Relaxed structures: Fr2Ni3S4

One point defect at a time was put into Fr2Ni3S4: Ni vacancy (site 1 of 2); Fr vacancy; Fr interstitial. The perfect cell has 36 atoms. Its lattice was held, and the atoms relaxed.

Fr2Ni3S4 (Fmmm), relaxed in r2SCAN+rVV10:
{"group": "Fmmm", "cell": {"a": 5.924, "b": 10.051, "c": 14.886}, "sites": [["Fr", "8i", 0, 0, 0.3366], ["Ni", "4a", 0, 0, 0], ["Ni", "8e", 0.25, 0.25, 0], ["S", "16m", 0, 0.1677, 0.095]]}

A neutral Ni vacancy (site 1 of 2) in Fr2Ni3S4 (Fmmm), 36-atom cell, spin-polarized, relaxed in r2SCAN:
{"group": "Immm", "cell": {"a": 10.098, "b": 11.879, "c": 15.477}, "sites": [["Fr", "4i", 0, 0, 0.337], ["Fr", "4j", 0, 0.5, 0.3284], ["Fr", "8l", 0, 0.242, 0.1566], ["Ni", "2d", 0, 0.5, 0], ["Ni", "4h", 0, 0.2497, 0.5], ["Ni", "8n", 0.2487, 0.3748, 0.5], ["Ni", "8n", 0.2495, 0.1247, 0.5], ["S", "8m", 0.1672, 0.5, 0.0913], ["S", "8m", 0.1827, 0, 0.0922], ["S", "16o", 0.1667, 0.2486, 0.4083]]}

A neutral Ni vacancy (site 1 of 2) in Fr2Ni3S4 (Fmmm), 36-atom cell, spin-polarized, relaxed in PBEsol:
{"group": "Immm", "cell": {"a": 10.001, "b": 11.735, "c": 15.073}, "sites": [["Fr", "4i", 0, 0, 0.3379], ["Fr", "4j", 0, 0.5, 0.3322], ["Fr", "8l", 0, 0.2431, 0.157], ["Ni", "2d", 0, 0.5, 0], ["Ni", "4h", 0, 0.2499, 0.5], ["Ni", "8n", 0.2494, 0.1256, 0], ["Ni", "8n", 0.2497, 0.1251, 0.5], ["S", "8m", 0.1672, 0.5, 0.0929], ["S", "8m", 0.1781, 0, 0.0935], ["S", "16o", 0.1668, 0.2492, 0.4066]]}

A neutral Ni vacancy (site 1 of 2) in Fr2Ni3S4 (Fmmm), 36-atom cell, spin-polarized, relaxed in r2SCAN+rVV10:
{"group": "Immm", "cell": {"a": 10.051, "b": 11.849, "c": 14.886}, "sites": [["Fr", "4i", 0, 0, 0.3345], ["Fr", "4j", 0, 0.5, 0.3286], ["Fr", "8l", 0, 0.2441, 0.1604], ["Ni", "2d", 0, 0.5, 0], ["Ni", "4h", 0, 0.2504, 0.5], ["Ni", "8n", 0.2493, 0.125, 0], ["Ni", "8n", 0.2495, 0.125, 0.5], ["S", "8m", 0.1678, 0.5, 0.0948], ["S", "8m", 0.179, 0, 0.0958], ["S", "16o", 0.1672, 0.2493, 0.4048]]}

A neutral Fr vacancy in Fr2Ni3S4 (Fmmm), 36-atom cell, relaxed in r2SCAN:
{"group": "Imm2", "cell": {"a": 10.098, "b": 11.879, "c": 15.477}, "sites": [["Fr", "2a", 0, 0, 0.8436], ["Fr", "2b", 0, 0.5, 0.1645], ["Fr", "2b", 0, 0.5, 0.8382], ["Fr", "4d", 0, 0.2295, 0.3198], ["Fr", "4d", 0, 0.2501, 0.6625], ["Ni", "2a", 0, 0, 0.5037], ["Ni", "2b", 0, 0.5, 0.4997], ["Ni", "4d", 0, 0.2523, 0.0005], ["Ni", "8e", 0.2455, 0.3738, 0.4997], ["Ni", "8e", 0.2494, 0.3737, 0.0026], ["S", "4c", 0.1657, 0.5, 0.4076], ["S", "4c", 0.1679, 0.5, 0.5907], ["S", "4c", 0.168, 0, 0.413], ["S", "4c", 0.1692, 0, 0.5942], ["S", "8e", 0.1666, 0.2469, 0.0918], ["S", "8e", 0.1688, 0.2507, 0.9093]]}

A neutral Fr vacancy in Fr2Ni3S4 (Fmmm), 36-atom cell, relaxed in PBEsol:
{"group": "Imm2", "cell": {"a": 10.001, "b": 11.735, "c": 15.073}, "sites": [["Fr", "2a", 0, 0, 0.161], ["Fr", "2a", 0, 0, 0.8374], ["Fr", "2b", 0, 0.5, 0.1548], ["Fr", "4d", 0, 0.2493, 0.3392], ["Fr", "4d", 0, 0.2677, 0.6758], ["Ni", "2a", 0, 0, 0.5011], ["Ni", "2b", 0, 0.5, 0.4958], ["Ni", "4d", 0, 0.246, 0.9997], ["Ni", "8e", 0.2446, 0.1265, 0.501], ["Ni", "8e", 0.2486, 0.1262, 0.9972], ["S", "4c", 0.1657, 0, 0.5949], ["S", "4c", 0.1671, 0, 0.4082], ["S", "4c", 0.1677, 0.5, 0.5884], ["S", "4c", 0.1693, 0.5, 0.4039], ["S", "8e", 0.1665, 0.2539, 0.9067], ["S", "8e", 0.1684, 0.2489, 0.0925]]}

A neutral Fr vacancy in Fr2Ni3S4 (Fmmm), 36-atom cell, relaxed in r2SCAN+rVV10:
{"group": "Imm2", "cell": {"a": 10.051, "b": 11.849, "c": 14.886}, "sites": [["Fr", "2a", 0, 0, 0.1638], ["Fr", "2a", 0, 0, 0.8325], ["Fr", "2b", 0, 0.5, 0.1596], ["Fr", "4d", 0, 0.2497, 0.335], ["Fr", "4d", 0, 0.2709, 0.6817], ["Ni", "2a", 0, 0, 0.4998], ["Ni", "2b", 0, 0.5, 0.4964], ["Ni", "4d", 0, 0.2481, 0.9996], ["Ni", "8e", 0.2457, 0.1259, 0.5002], ["Ni", "8e", 0.2496, 0.1263, 0.9976], ["S", "4c", 0.1655, 0, 0.5959], ["S", "4c", 0.1684, 0.5, 0.5908], ["S", "4c", 0.1689, 0, 0.4051], ["S", "4c", 0.1694, 0.5, 0.4022], ["S", "8e", 0.167, 0.2531, 0.9047], ["S", "8e", 0.169, 0.2495, 0.0944]]}

A neutral Fr interstitial in Fr2Ni3S4 (Fmmm), 36-atom cell, relaxed in r2SCAN:
{"group": "I222", "cell": {"a": 10.098, "b": 11.879, "c": 15.477}, "sites": [["Fr", "2b", 0, 0.5, 0.5], ["Fr", "8k", 0.2224, 0.1351, 0.1002], ["Fr", "8k", 0.2471, 0.1252, 0.4141], ["Ni", "4i", 0, 0, 0.252], ["Ni", "4j", 0, 0.5, 0.2464], ["Ni", "8k", 0.0068, 0.2476, 0.7534], ["Ni", "8k", 0.246, 0.3757, 0.2441], ["S", "8k", 0.0756, 0.3747, 0.1534], ["S", "8k", 0.0814, 0.3686, 0.3338], ["S", "8k", 0.0823, 0.1251, 0.6564], ["S", "8k", 0.0937, 0.1205, 0.8403]]}

A neutral Fr interstitial in Fr2Ni3S4 (Fmmm), 36-atom cell, relaxed in PBEsol:
{"group": "I222", "cell": {"a": 10.001, "b": 11.735, "c": 15.073}, "sites": [["Fr", "2c", 0, 0, 0.5], ["Fr", "8k", 0.2229, 0.3649, 0.899], ["Fr", "8k", 0.2478, 0.375, 0.587], ["Ni", "4i", 0, 0, 0.2476], ["Ni", "4j", 0, 0.5, 0.252], ["Ni", "8k", 0.0063, 0.2525, 0.2464], ["Ni", "8k", 0.2472, 0.1243, 0.7567], ["S", "8k", 0.0757, 0.1247, 0.8481], ["S", "8k", 0.081, 0.3748, 0.3458], ["S", "8k", 0.0837, 0.1323, 0.6649], ["S", "8k", 0.0936, 0.3797, 0.1579]]}

A neutral Fr interstitial in Fr2Ni3S4 (Fmmm), 36-atom cell, relaxed in r2SCAN+rVV10:
{"group": "I222", "cell": {"a": 10.051, "b": 11.849, "c": 14.886}, "sites": [["Fr", "2c", 0, 0, 0.5], ["Fr", "8k", 0.2218, 0.365, 0.9035], ["Fr", "8k", 0.2462, 0.3745, 0.583], ["Ni", "4i", 0, 0, 0.2449], ["Ni", "4j", 0, 0.5, 0.2512], ["Ni", "8k", 0.0077, 0.2532, 0.2446], ["Ni", "8k", 0.2461, 0.1242, 0.7574], ["S", "8k", 0.0752, 0.1253, 0.8521], ["S", "8k", 0.0809, 0.3749, 0.347], ["S", "8k", 0.0812, 0.1335, 0.6656], ["S", "8k", 0.0956, 0.3804, 0.1551]]}
